Relaxed structures from a DFT study of these cases:
- interstitial Cl in Al3Lu (Pm-3m)
- Cl on Lu's site in Al3Lu (Pm-3m)
- Cl on Al's site in Al3Lu (Pm-3m)

They can include metastable forms and reference structures, such as a clean host or a free molecule. Learned potentials proposed many of the starting structures, and made any amorphous part.

A periodic cell (Al162ClLu54), relaxed in r2SCAN:
217
Lattice="12.482 0 12.482 0 12.482 12.482 -12.482 -12.482 0" pbc="T T T"
Lu -12.422 -12.472 0.06
Lu -8.383 -8.344 0.062
Al -10.402 -10.123 2.08
Al -6.192 -8.252 2.08
Al -8.209 -6.151 2.08
Al -0.173 -2.222 2.08
Al -4.161 -2.094 2.08
Al -2.109 -0.085 2.08
Lu -8.382 -12.472 4.1
Lu -12.42 -8.344 4.099
Lu -8.383 -8.344 4.099
Lu 0.06 0.01 4.1
Al -6.207 -10.407 4.236
Al -6.252 -6.249 4.174
Lu -4.171 -4.169 4.166
Al -6.24 -2.074 4.166
Al -2.087 -2.088 4.189
Lu -4.167 -0.01 4.166
Al -2.114 2.075 4.236
Al -10.402 -6.151 4.273
Al 2.08 -2.222 4.334
Al 2.08 2.086 4.669
Al -6.254 -8.318 6.228
Al -8.308 -6.249 6.23
Al -4.161 -6.246 6.245
Al -6.237 -4.158 6.245
Al -2.087 -4.172 6.247
Al -8.316 -2.074 6.242
Al -4.16 -2.086 6.245
Al -0.029 -2.088 6.248
Al -6.241 -0.005 6.241
Al -2.076 -0.009 6.236
Al -4.17 2.076 6.248
Al -8.246 -10.407 6.275
Al -10.402 -8.252 6.29
Al 2.08 -0.085 6.27
Al -0.076 2.075 6.275
Lu -4.161 -8.327 8.321
Al -6.237 -6.246 8.321
Al -2.084 -6.246 8.321
Lu -8.316 -4.169 8.311
Lu -4.161 -4.168 8.321
Lu -0.006 -4.169 8.332
Al -10.402 -2.094 8.321
Al -6.237 -2.086 8.322
Al -2.084 -2.086 8.321
Al 2.08 -2.094 8.321
Lu -8.316 -0.01 8.315
Lu -4.161 -0.002 8.321
Lu -0.005 -0.01 8.328
Lu 4.166 -0.01 8.328
Lu 8.321 -0.002 8.321
Al -6.235 2.076 8.312
Al -2.087 2.076 8.331
Al 2.08 2.077 8.294
Al 6.248 2.076 8.331
Lu -4.161 4.155 8.321
Lu -0.006 4.163 8.337
Lu 4.167 4.163 8.337
Al -2.084 6.236 8.321
Al 2.08 6.241 8.326
Al -0.076 -10.407 10.368
Al -2.067 -8.318 10.415
Al 2.08 -8.252 10.352
Al -4.161 -6.246 10.398
Al -0.013 -6.249 10.413
Al -6.235 -4.172 10.395
Al -2.084 -4.158 10.398
Al 2.08 -4.131 10.393
Al -8.293 -2.088 10.395
Al -4.161 -2.086 10.398
Al -0.006 -2.074 10.4
Al 4.166 -2.074 10.4
Al -10.402 -0.085 10.373
Al -6.246 -0.009 10.406
Al -2.081 -0.005 10.402
Al 2.08 -0.001 10.4
Al 6.241 -0.005 10.402
Al -8.246 2.075 10.368
Al -4.151 2.076 10.395
Al 0.003 2.076 10.403
Al 4.157 2.076 10.403
Al 8.312 2.076 10.395
Al 2.08 4.149 10.406
Al -2.08 4.158 10.402
Al 6.241 4.158 10.402
Al -4.161 6.236 10.398
Al -0.001 6.234 10.4
Al 4.162 6.234 10.4
Al -2.087 8.31 10.395
Al 2.08 8.287 10.376
Al -10.402 -2.222 12.309
Al -2.114 -10.407 12.406
Al 2.08 -6.151 12.37
Al -6.207 2.075 12.406
Lu 0.062 -8.344 12.544
Al -2.069 -6.249 12.469
Lu -4.15 -4.169 12.476
Lu -0.014 -4.127 12.468
Lu 4.175 -4.127 12.468
Al -6.234 -2.088 12.453
Al -2.082 -2.074 12.476
Al 2.08 -2.068 12.488
Al 6.242 -2.074 12.476
Lu -8.382 0.01 12.542
Lu -4.154 -0.01 12.477
Lu -0.002 0.001 12.48
Lu 4.162 0.001 12.48
Lu 8.315 -0.01 12.477
Al -2.079 2.076 12.485
Al 2.08 2.078 12.484
Al 6.239 2.076 12.485
Lu -4.145 4.163 12.476
Lu -0.002 4.155 12.48
Lu 4.163 4.155 12.48
Lu 8.305 4.163 12.476
Al -2.082 6.234 12.481
Al 2.08 6.226 12.492
Al 6.243 6.234 12.481
Lu -0.009 8.298 12.473
Lu 4.17 8.298 12.473
Al -2.13 -8.252 14.562
Al 2.08 -7.609 14.562
Al -0.113 -6.151 14.562
Al 2.08 -4.174 14.562
Al -2.089 -4.131 14.562
Al 6.25 -4.131 14.562
Al -8.148 -2.222 14.562
Al -4.161 -2.094 14.562
Al 0.006 -2.068 14.562
Al 4.155 -2.068 14.562
Al -6.212 -0.085 14.562
Al -2.082 -0.001 14.562
Al 2.08 0.008 14.562
Al 6.243 -0.001 14.562
Al -7.813 2.086 14.562
Al -4.188 2.077 14.562
Al 0.002 2.078 14.562
Al 4.159 2.078 14.562
Al 8.349 2.077 14.562
Al 11.974 2.086 14.562
Al -2.076 4.149 14.562
Al 2.08 4.146 14.562
Al 6.237 4.149 14.562
Al -4.156 6.241 14.562
Al 0.01 6.226 14.562
Al 4.15 6.226 14.562
Al 8.316 6.241 14.562
Al -2.106 8.287 14.562
Al 2.08 8.335 14.562
Al 6.267 8.287 14.562
Cl 2.08 12.081 14.562
Al -2.082 -2.074 16.648
Al 2.08 -2.068 16.637
Lu -4.154 -0.01 16.648
Lu -0.002 0.001 16.644
Lu 4.162 0.001 16.644
Al -2.079 2.076 16.639
Al 2.08 2.078 16.641
Al 6.239 2.076 16.639
Lu -4.145 4.163 16.649
Lu -0.002 4.155 16.645
Lu 4.163 4.155 16.645
Lu 8.305 4.163 16.649
Al -2.082 6.234 16.644
Al 2.08 6.226 16.632
Al 6.243 6.234 16.644
Lu 8.332 8.313 16.648
Lu -0.014 -4.127 16.657
Lu 4.175 -4.127 16.657
Al 10.413 6.233 16.656
Lu -0.009 8.298 16.652
Lu 4.17 8.298 16.652
Al 6.248 10.394 16.671
Al 2.08 -4.131 18.732
Al -0.006 -2.074 18.724
Al -2.081 -0.005 18.723
Al 2.08 -0.001 18.725
Al -4.151 2.076 18.73
Al 0.003 2.076 18.721
Al 4.157 2.076 18.721
Al 2.08 4.149 18.719
Al -2.08 4.158 18.723
Al 6.241 4.158 18.723
Al 10.415 4.164 18.71
Al -0.001 6.234 18.725
Al 4.162 6.234 18.725
Al 8.321 6.236 18.727
Al 12.469 6.233 18.712
Al 2.08 8.287 18.749
Al 6.247 8.31 18.729
Al 10.398 8.324 18.727
Al 4.189 10.394 18.73
Al 8.321 10.396 18.727
Al 6.236 12.473 18.718
Lu -0.005 -0.01 20.797
Al -2.087 2.076 20.794
Al 2.08 2.077 20.831
Lu -0.006 4.163 20.787
Lu 4.167 4.163 20.787
Al 2.08 6.241 20.798
Al 6.245 6.236 20.803
Lu 4.166 8.313 20.814
Lu 8.321 8.314 20.803
Lu 12.476 8.313 20.793
Al 6.245 10.396 20.803
Al 10.398 10.396 20.804
Al 6.228 4.164 22.897
Al 4.174 6.233 22.895
Al 6.245 8.324 22.88
Al 8.322 10.396 22.88
Al 12.453 10.394 22.877
Al 10.406 12.473 22.888
Al 2.08 2.086 24.456
Al 10.395 10.394 24.935
Al 6.23 6.233 24.951
Lu 8.311 8.313 24.958

A periodic cell (Al162ClLu53), relaxed in r2SCAN:
216
Lattice="12.482 0 12.482 0 12.482 12.482 -12.482 -12.482 0" pbc="T T T"
Al -10.445 -10.445 0
Lu -8.311 -8.311 0
Al -6.241 -6.241 0
Lu -4.171 -4.171 0
Al -2.037 -2.037 0
Cl 0 0 0
Al 0 -2.037 2.037
Al -2.037 0 2.037
Al 2.037 0 2.037
Al 0 2.037 2.037
Lu -8.327 -8.327 4.155
Lu -4.162 -8.32 4.162
Al -6.241 -6.241 4.157
Lu -8.32 -4.162 4.162
Lu -4.155 -4.155 4.155
Lu 0 -4.171 4.171
Al -2.072 -2.072 4.156
Al 2.072 -2.072 4.156
Lu -4.171 0 4.171
Lu 0 0 4.19
Lu 4.171 0 4.171
Al -2.072 2.072 4.156
Al 2.072 2.072 4.156
Lu 0 4.171 4.171
Al -6.241 -8.325 6.241
Al -8.325 -6.241 6.241
Al -4.157 -6.241 6.241
Al 0 -6.241 6.241
Al -6.241 -4.157 6.241
Al -2.082 -4.157 6.243
Al 2.082 -4.157 6.243
Al -4.157 -2.082 6.243
Al 0 -2.086 6.24
Al 4.157 -2.082 6.243
Al -6.241 0 6.241
Al -2.086 0 6.24
Al 2.086 0 6.24
Al 6.241 0 6.241
Al -4.157 2.082 6.243
Al 0 2.086 6.24
Al 4.157 2.082 6.243
Al -2.082 4.157 6.243
Al 2.082 4.157 6.243
Al 0 6.241 6.241
Lu -8.32 -8.32 8.32
Lu -4.155 -8.327 8.327
Lu 0 -8.311 8.311
Al -6.241 -6.241 8.325
Al -2.082 -6.239 8.325
Al 2.082 -6.239 8.325
Lu -8.327 -4.155 8.327
Lu -4.162 -4.162 8.32
Lu 0 -4.16 8.322
Al -6.239 -2.082 8.325
Al -2.082 -2.082 8.323
Al 2.082 -2.082 8.323
Al 6.239 -2.082 8.325
Lu -8.311 0 8.311
Lu -4.16 0 8.322
Lu 0 0 8.317
Lu 4.16 0 8.322
Lu 8.311 0 8.311
Al -6.239 2.082 8.325
Al -2.082 2.082 8.323
Al 2.082 2.082 8.323
Al 6.239 2.082 8.325
Lu 0 4.16 8.322
Al -2.082 6.239 8.325
Al 2.082 6.239 8.325
Lu 0 8.311 8.311
Al 0 -10.445 10.445
Al -2.072 -8.326 10.41
Al 2.072 -8.326 10.41
Al -4.157 -6.239 10.4
Al 0 -6.242 10.396
Al 4.157 -6.239 10.4
Al -6.239 -4.157 10.4
Al -2.082 -4.159 10.4
Al 2.082 -4.159 10.4
Al 6.239 -4.157 10.4
Al -8.326 -2.072 10.41
Al -4.159 -2.082 10.4
Al 0 -2.08 10.402
Al 4.159 -2.082 10.4
Al 8.326 -2.072 10.41
Al -10.445 0 10.445
Al -6.242 0 10.396
Al -2.08 0 10.402
Al 2.08 0 10.402
Al 6.242 0 10.396
Al 10.445 0 10.445
Al -8.326 2.072 10.41
Al -4.159 2.082 10.4
Al 0 2.08 10.402
Al 4.159 2.082 10.4
Al 8.326 2.072 10.41
Al -6.239 4.157 10.4
Al -2.082 4.159 10.4
Al 2.082 4.159 10.4
Al 6.239 4.157 10.4
Al -4.157 6.239 10.4
Al 0 6.242 10.396
Al 4.157 6.239 10.4
Al -2.072 8.326 10.41
Al 2.072 8.326 10.41
Al 0 10.445 10.445
Lu 0 -8.292 12.482
Al -2.086 -6.242 12.482
Al 2.086 -6.242 12.482
Lu -4.16 -4.16 12.482
Lu 0 -4.165 12.482
Lu 4.16 -4.16 12.482
Al -6.242 -2.086 12.482
Al -2.08 -2.08 12.482
Al 2.08 -2.08 12.482
Al 6.242 -2.086 12.482
Lu -8.292 0 12.482
Lu -4.165 0 12.482
Lu 0 0 12.482
Lu 4.165 0 12.482
Lu 8.292 0 12.482
Al 10.445 2.037 12.482
Al -6.242 2.086 12.482
Al -2.08 2.08 12.482
Al 2.08 2.08 12.482
Al 6.242 2.086 12.482
Lu -4.16 4.16 12.482
Lu 0 4.165 12.482
Lu 4.16 4.16 12.482
Lu 8.311 4.171 12.482
Al -2.086 6.242 12.482
Al 2.086 6.242 12.482
Al 6.241 6.241 12.482
Lu 0 8.292 12.482
Lu 4.171 8.311 12.482
Al 2.037 10.445 12.482
Al -2.072 -8.326 14.554
Al 2.072 -8.326 14.554
Al -4.157 -6.239 14.564
Al 0 -6.242 14.568
Al 4.157 -6.239 14.564
Al -6.239 -4.157 14.564
Al -2.082 -4.159 14.564
Al 2.082 -4.159 14.564
Al 6.239 -4.157 14.564
Al -8.326 -2.072 14.554
Al -4.159 -2.082 14.564
Al 0 -2.08 14.562
Al 4.159 -2.082 14.564
Al 8.326 -2.072 14.554
Al -6.242 0 14.568
Al -2.08 0 14.562
Al 2.08 0 14.562
Al 6.242 0 14.568
Al -8.326 2.072 14.554
Al -4.159 2.082 14.564
Al 0 2.08 14.562
Al 4.159 2.082 14.564
Al 8.326 2.072 14.554
Al -6.239 4.157 14.564
Al -2.082 4.159 14.564
Al 2.082 4.159 14.564
Al 6.239 4.157 14.564
Al -4.157 6.239 14.564
Al 0 6.242 14.568
Al 4.157 6.239 14.564
Al -2.072 8.326 14.554
Al 2.072 8.326 14.554
Al -2.082 -6.239 16.639
Al 2.082 -6.239 16.639
Lu 0 -4.16 16.642
Al -6.239 -2.082 16.639
Al -2.082 -2.082 16.641
Al 2.082 -2.082 16.641
Al 6.239 -2.082 16.639
Lu -4.16 0 16.642
Lu 0 0 16.648
Lu 4.16 0 16.642
Al -6.239 2.082 16.639
Al -2.082 2.082 16.641
Al 2.082 2.082 16.641
Al 6.239 2.082 16.639
Lu 0 4.16 16.642
Lu 4.162 4.162 16.644
Lu 8.327 4.155 16.637
Al -2.082 6.239 16.639
Al 2.082 6.239 16.639
Al 6.241 6.241 16.639
Lu 4.155 8.327 16.637
Lu 8.32 8.32 16.644
Al -2.082 -4.157 18.721
Al 2.082 -4.157 18.721
Al -4.157 -2.082 18.721
Al 0 -2.086 18.724
Al 4.157 -2.082 18.721
Al -2.086 0 18.724
Al 2.086 0 18.724
Al -4.157 2.082 18.721
Al 0 2.086 18.724
Al 4.157 2.082 18.721
Al -2.082 4.157 18.721
Al 2.082 4.157 18.721
Al 6.241 4.157 18.723
Al 4.157 6.241 18.723
Al 8.325 6.241 18.723
Al 6.241 8.325 18.723
Al -2.072 -2.072 20.808
Al 2.072 -2.072 20.808
Lu 0 0 20.774
Al -2.072 2.072 20.808
Al 2.072 2.072 20.808
Lu 4.155 4.155 20.809
Lu 8.32 4.162 20.802
Al 6.241 6.241 20.807
Lu 4.162 8.32 20.802
Lu 8.327 8.327 20.809

A periodic cell (Al161ClLu54), relaxed in r2SCAN:
216
Lattice="12.482 0 12.482 0 12.482 12.482 -12.482 -12.482 0" pbc="T T T"
Lu -4.161 -4.162 -0.001
Lu -12.475 -12.423 0.059
Cl -12.145 -10.402 2.08
Al -8.344 -10.402 2.08
Al -8.283 -6.217 2.08
Al -6.238 -4.155 2.08
Al -2.083 -4.153 2.08
Al -0.008 -2.059 2.08
Lu -12.475 -8.381 4.102
Lu 0.007 0.059 4.102
Lu -8.303 -8.314 4.168
Lu -4.156 -8.319 4.163
Al -10.398 -6.235 4.184
Al -6.234 -6.237 4.162
Al -2.078 -6.239 4.159
Lu -8.317 -4.152 4.165
Lu -4.161 -4.162 4.161
Lu 0 -4.151 4.158
Al -2.081 -2.07 4.171
Al 2.084 -2.086 4.184
Al 2.206 2.08 4.33
Al -10.398 -8.298 6.247
Al -6.234 -8.32 6.245
Al -2.078 -8.323 6.243
Al -8.318 -6.236 6.246
Al -4.154 -6.24 6.242
Al -0.002 -6.24 6.242
Al -10.403 -4.163 6.242
Al -6.239 -4.16 6.243
Al -2.077 -4.155 6.24
Al 2.079 -4.158 6.242
Al -8.325 -2.081 6.242
Al -4.161 -2.08 6.241
Al 0 -2.071 6.232
Al -2.081 -0.01 6.231
Al 2.084 -0.023 6.247
Al -0.008 2.08 6.22
Al 0 6.232 6.232
Al -8.283 -10.402 6.265
Al -2.083 -10.402 8.329
Lu -4.161 -8.321 8.321
Lu 0 -8.324 8.331
Al -6.239 -6.239 8.322
Al -2.077 -6.242 8.327
Al 2.079 -6.24 8.324
Lu -8.321 -4.161 8.321
Lu -4.156 -4.161 8.321
Lu -0.001 -4.161 8.321
Lu 4.161 -4.161 8.321
Al -10.403 -2.082 8.324
Al -6.239 -2.083 8.32
Al -2.077 -2.08 8.315
Al 2.079 -2.082 8.319
Lu -8.317 -0.004 8.313
Lu -4.161 -0.001 8.322
Lu 0 0.003 8.311
Lu 4.165 -0.004 8.33
Lu 8.321 -0.001 8.321
Al -6.238 2.08 8.316
Al -2.083 2.08 8.313
Al 2.085 2.08 8.306
Al 6.244 2.08 8.327
Lu -4.161 4.161 8.322
Lu 0 4.158 8.311
Lu 4.165 4.165 8.33
Al -2.077 6.24 8.315
Al 2.079 6.242 8.319
Lu -0.001 8.321 8.321
Al -0.008 -10.402 10.423
Al -2.081 -8.311 10.412
Al 2.084 -8.298 10.396
Al -4.161 -6.241 10.402
Al 0 -6.25 10.411
Al -6.239 -4.162 10.399
Al -2.077 -4.167 10.403
Al 2.079 -4.163 10.4
Al -8.318 -2.085 10.397
Al -4.154 -2.082 10.4
Al -0.002 -2.082 10.4
Al 4.157 -2.081 10.401
Al 8.321 -2.08 10.402
Al -10.398 -0.023 10.396
Al -6.234 -0.001 10.398
Al -2.078 0.001 10.399
Al 2.076 0.001 10.401
Al 6.236 -0.003 10.402
Al 10.401 -0.01 10.412
Al -8.283 2.08 10.377
Al -4.154 2.08 10.401
Al -0.001 2.08 10.395
Al 4.151 2.08 10.404
Al 8.315 2.08 10.399
Al -6.234 4.162 10.398
Al -2.078 4.159 10.399
Al 2.076 4.16 10.401
Al 6.236 4.163 10.402
Al -4.154 6.242 10.4
Al -0.002 6.242 10.4
Al 4.157 6.242 10.401
Al -2.077 8.327 10.403
Al 2.079 8.324 10.4
Al 0 10.411 10.411
Al 10.314 2.08 12.425
Lu 0.007 -8.381 12.541
Al -2.081 -6.251 12.472
Al 2.084 -6.235 12.459
Lu -4.161 -4.16 12.481
Lu 0 -4.171 12.485
Lu 4.165 -4.152 12.478
Al -10.398 -2.086 12.459
Al -6.234 -2.084 12.481
Al -2.078 -2.083 12.483
Al 2.076 -2.081 12.483
Al 6.236 -2.08 12.479
Al 10.401 -2.07 12.472
Lu -8.303 -0.007 12.475
Lu -4.156 -0.002 12.48
Lu -0.003 -0.001 12.481
Lu 4.15 -0.003 12.479
Lu 8.292 -0.003 12.479
Al -6.229 2.08 12.494
Al -2.079 2.08 12.481
Al 2.074 2.08 12.484
Al 6.217 2.08 12.489
Lu -8.303 4.168 12.475
Lu -4.156 4.163 12.48
Lu -0.003 4.162 12.481
Lu 4.15 4.164 12.479
Lu 8.292 4.164 12.479
Al -6.234 6.245 12.481
Al -2.078 6.243 12.483
Al 2.076 6.242 12.483
Al 6.236 6.241 12.479
Lu 0 8.331 12.485
Lu 4.165 8.313 12.478
Al 2.206 -8.152 14.562
Al -0.008 -6.262 14.562
Al -2.083 -4.169 14.562
Al 2.085 -4.176 14.562
Al -8.283 -2.105 14.562
Al -4.154 -2.081 14.562
Al -0.001 -2.087 14.562
Al 4.151 -2.078 14.562
Al 8.315 -2.083 14.562
Al 10.314 -0.057 14.562
Al -6.229 0.012 14.562
Al -2.079 -0.001 14.562
Al 2.074 0.002 14.562
Al 6.217 0.007 14.562
Al -4.148 2.08 14.562
Al -0.004 2.08 14.562
Al 4.142 2.08 14.562
Al 8.281 2.08 14.562
Al -6.229 4.149 14.562
Al -2.079 4.162 14.562
Al 2.074 4.159 14.562
Al 6.217 4.154 14.562
Al 10.314 4.218 14.562
Al -4.154 6.242 14.562
Al -0.001 6.248 14.562
Al 4.151 6.239 14.562
Al 8.315 6.243 14.562
Al 2.085 8.336 14.562
Al 6.244 8.316 14.562
Al 2.206 12.313 14.562
Lu 0 -4.171 16.64
Al -2.078 -2.083 16.642
Al 2.076 -2.081 16.642
Al 6.236 -2.08 16.645
Lu -8.303 -0.007 16.65
Lu -4.156 -0.002 16.645
Lu -0.003 -0.001 16.644
Lu 4.15 -0.003 16.646
Lu 8.292 -0.003 16.646
Al -6.229 2.08 16.631
Al -2.079 2.08 16.644
Al 2.074 2.08 16.641
Al 6.217 2.08 16.636
Lu -0.003 4.162 16.644
Lu 4.15 4.164 16.646
Lu 8.292 4.164 16.646
Al 2.076 6.242 16.642
Al 6.236 6.241 16.645
Lu 4.165 8.313 16.647
Lu 8.321 8.322 16.643
Al 6.248 10.398 16.644
Al 10.314 2.08 16.7
Al 10.401 6.231 16.653
Al -4.154 -2.082 18.724
Al -0.002 -2.082 18.724
Al -2.078 0.001 18.725
Al 2.076 0.001 18.724
Al 6.236 -0.003 18.723
Al -4.154 2.08 18.724
Al -0.001 2.08 18.73
Al 4.151 2.08 18.721
Al 8.315 2.08 18.726
Al 2.076 4.16 18.724
Al 6.236 4.163 18.723
Al 10.401 4.171 18.713
Al 4.157 6.242 18.724
Al 8.321 6.241 18.723
Al 6.243 8.32 18.725
Al 10.405 8.315 18.722
Al 4.164 10.397 18.728
Al 6.248 12.481 18.727
Lu 0 0.003 20.813
Al 2.085 2.08 20.818
Lu 4.165 4.165 20.795
Al 6.243 6.243 20.802
Lu 8.326 8.321 20.803
Al 6.243 10.399 20.804
Al 10.405 10.403 20.809
Al 4.164 6.246 22.879
Al 6.243 8.322 22.881
Al 2.206 2.08 24.795
